Relaxed crystal structures

Mn7W(PO4)12 (P1), relaxed in r2SCAN:
{"group": "P1", "cell": {"a": 8.393, "b": 8.146, "c": 11.428, "alpha": 90.65, "beta": 89.97, "gamma": 89.92}, "sites": [["Mn", "1a", 0, 0, 0], ["Mn", "1a", -0.0022, 0.5049, 0.2611], ["Mn", "1a", 0.0638, 0.5108, 0.7708], ["Mn", "1a", 0.5004, 0.5035, 1.0011], ["Mn", "1a", 0.5, 1.0065, 0.2685], ["Mn", "1a", 0.5618, 0.5006, 0.4963], ["Mn", "1a", 0.5607, 1.0067, 0.7678], ["W", "1a", 0.0618, 1.0033, 0.5049], ["P", "1a", 0.1474, 0.3644, 0.0252], ["P", "1a", 0.1512, 0.8562, 0.2306], ["P", "1a", 0.2807, 0.7882, 0.8741], ["P", "1a", 0.2845, 0.2939, 0.3695], ["P", "1a", 0.4125, 0.3598, 0.7352], ["P", "1a", 0.4291, 0.8642, 0.5264], ["P", "1a", 0.6462, 0.1476, 0.0324], ["P", "1a", 0.6455, 0.6447, 0.2382], ["P", "1a", 0.7762, 0.227, 0.3867], ["P", "1a", 0.7816, 0.7214, 0.8942], ["P", "1a", 0.9065, 0.1493, 0.7499], ["P", "1a", 0.9092, 0.6347, 0.5299], ["O", "1a", 0.0277, 0.3871, 0.1246], ["O", "1a", 0.0591, 0.9807, 0.1582], ["O", "1a", 0.0268, 0.1154, 0.6466], ["O", "1a", 0.0075, 0.5246, 0.6084], ["O", "1a", 0.1051, 0.4862, 0.9273], ["O", "1a", 0.1006, 0.8936, 0.36], ["O", "1a", 0.1388, 0.1849, -0.0158], ["O", "1a", 0.1055, 0.6817, 0.1976], ["O", "1a", 0.2073, 0.6898, 0.7711], ["O", "1a", 0.1654, 0.1872, 0.4432], ["O", "1a", 0.1967, 0.4386, 0.3191], ["O", "1a", 0.1579, 0.8489, 0.9639], ["O", "1a", 0.2313, 0.3768, 0.7169], ["O", "1a", 0.2557, 0.9162, 0.5627], ["O", "1a", 0.315, 0.4112, 0.0665], ["O", "1a", 0.3324, 0.8682, 0.2256], ["O", "1a", 0.4018, 0.3512, 0.462], ["O", "1a", 0.3634, 0.9385, 0.8233], ["O", "1a", 0.4013, 0.6881, 0.9442], ["O", "1a", 0.3523, 0.1846, 0.2719], ["O", "1a", 0.4499, 0.181, 0.701], ["O", "1a", 0.422, 0.6849, 0.4876], ["O", "1a", 0.4559, 0.3932, 0.8618], ["O", "1a", 0.473, 0.9834, 0.4293], ["O", "1a", 0.5438, 0.0326, 0.1072], ["O", "1a", 0.5268, 0.6212, 0.1384], ["O", "1a", 0.5081, 0.4755, 0.6561], ["O", "1a", 0.5379, 0.8863, 0.6304], ["O", "1a", 0.5988, 0.5283, 0.3382], ["O", "1a", 0.6069, 0.1204, 0.9043], ["O", "1a", 0.6092, 0.3267, 0.0674], ["O", "1a", 0.645, 0.8258, 0.276], ["O", "1a", 0.7053, 0.3224, 0.4908], ["O", "1a", 0.6602, 0.8233, 0.8264], ["O", "1a", 0.6594, 0.1591, 0.2977], ["O", "1a", 0.6976, 0.5713, 0.9445], ["O", "1a", 0.7291, 0.6317, 0.548], ["O", "1a", 0.7447, 0.1012, 0.7009], ["O", "1a", 0.8259, 0.1269, 0.0549], ["O", "1a", 0.8112, 0.5903, 0.197], ["O", "1a", 0.9035, 0.6621, 0.8035], ["O", "1a", 0.8638, 0.08, 0.4457], ["O", "1a", 0.9037, 0.3182, 0.3202], ["O", "1a", 0.8547, 0.82, 0.9973], ["O", "1a", 0.919, 0.3287, 0.784], ["O", "1a", 0.9546, 0.8173, 0.5607], ["O", "1a", 0.9528, 0.6125, 0.4024], ["O", "1a", 0.9537, 0.0268, 0.8435]]}

CsMn3WSi8O24 (P2), relaxed in r2SCAN:
{"group": "P2", "cell": {"a": 5.284, "b": 9.072, "c": 10.937, "beta": 100.19}, "sites": [["Cs", "1c", 0.5, 0.5037, 0], ["W", "1b", 0, 0.152, 0.5], ["Mn", "1b", 0, 0.8235, 0.5], ["Mn", "1d", 0.5, 0.6554, 0.5], ["Mn", "1d", 0.5, 0.3647, 0.5], ["Si", "2e", 0.585, 0.1689, 0.2465], ["Si", "2e", 0.5885, 0.8261, 0.2499], ["Si", "2e", 0.0978, 0.667, 0.2454], ["Si", "2e", 0.0796, 0.3303, 0.245], ["O", "2e", 0.8072, 0.2521, 0.1861], ["O", "2e", 0.8249, 0.7489, 0.1948], ["O", "2e", 0.325, 0.743, 0.1833], ["O", "2e", 0.315, 0.2501, 0.1927], ["O", "2e", 0.5704, -0.0017, 0.2084], ["O", "2e", 0.0652, 0.4981, 0.1917], ["O", "2e", 0.6532, 0.1943, 0.3988], ["O", "2e", 0.6309, 0.8112, 0.3983], ["O", "2e", 0.1681, 0.6747, 0.3941], ["O", "2e", 0.1269, 0.3192, 0.3942], ["O", "2e", 0.0745, 0.0237, 0.3915], ["O", "2e", 0.5882, 0.5112, 0.4036]]}

CsMn2NbWSi8O24 (P2), relaxed in r2SCAN:
{"group": "P2", "cell": {"a": 5.287, "b": 9.189, "c": 10.883, "beta": 99.94}, "sites": [["Cs", "1c", 0.5, 0.501, 0], ["W", "1b", 0, 0.1465, 0.5], ["Mn", "1b", 0, 0.8327, 0.5], ["Nb", "1d", 0.5, 0.6429, 0.5], ["Mn", "1d", 0.5, 0.341, 0.5], ["Si", "2e", 0.59, 0.1665, 0.2395], ["Si", "2e", 0.5848, 0.83, 0.2414], ["Si", "2e", 0.0878, 0.669, 0.2386], ["Si", "2e", 0.0833, 0.3308, 0.2442], ["O", "2e", 0.814, 0.2519, 0.1817], ["O", "2e", 0.8152, 0.7473, 0.1845], ["O", "2e", 0.3176, 0.747, 0.1797], ["O", "2e", 0.3217, 0.2523, 0.1922], ["O", "2e", 0.5702, -0.0009, 0.195], ["O", "2e", 0.0674, 0.4986, 0.1924], ["O", "2e", 0.6642, 0.1788, 0.3919], ["O", "2e", 0.6353, 0.8195, 0.3907], ["O", "2e", 0.1515, 0.6812, 0.3884], ["O", "2e", 0.1238, 0.317, 0.394], ["O", "2e", 0.1017, 0.0223, 0.3959], ["O", "2e", 0.5841, 0.5139, 0.388]]}
